Relaxed crystal structures

MnPd14Sb (P4/mmm), relaxed in r2SCAN:
{"group": "P4/mmm", "cell": {"a": 5.594, "c": 7.767}, "sites": [["Mn", "1a", 0, 0, 0], ["Pd", "1b", 0, 0, 0.5], ["Pd", "1d", 0.5, 0.5, 0.5], ["Pd", "2e", 0, 0.5, 0.5], ["Pd", "2f", 0, 0.5, 0], ["Pd", "8r", 0.2487, 0.2487, 0.2483], ["Sb", "1c", 0.5, 0.5, 0]]}

La3Cr2N6 (I4/mmm), relaxed in PBEsol:
{"group": "I4/mmm", "cell": {"a": 3.805, "c": 19.782}, "sites": [["La", "2a", 0, 0, 0], ["La", "4e", 0, 0, 0.1792], ["Cr", "4e", 0, 0, 0.3983], ["N", "4e", 0, 0, 0.307], ["N", "8g", 0, 0.5, 0.087]]}

LaCr4Al8 (I4/mmm), relaxed in r2SCAN:
{"group": "I4/mmm", "cell": {"a": 9.152, "c": 5.23}, "sites": [["La", "2a", 0, 0, 0], ["Cr", "8f", 0.25, 0.25, 0.25], ["Al", "8i", 0.3519, 0, 0], ["Al", "8j", 0.2709, 0.5, 0]]}

LuFe6Sn6 (P6/mmm), relaxed in PBEsol:
{"group": "P6/mmm", "cell": {"a": 5.304, "c": 8.769}, "sites": [["Lu", "1a", 0, 0, 0], ["Fe", "6i", 0.5, 0, 0.2467], ["Sn", "2c", "1/3", "2/3", 0], ["Sn", "2d", "1/3", "2/3", 0.5], ["Sn", "2e", 0, 0, 0.3347]]}
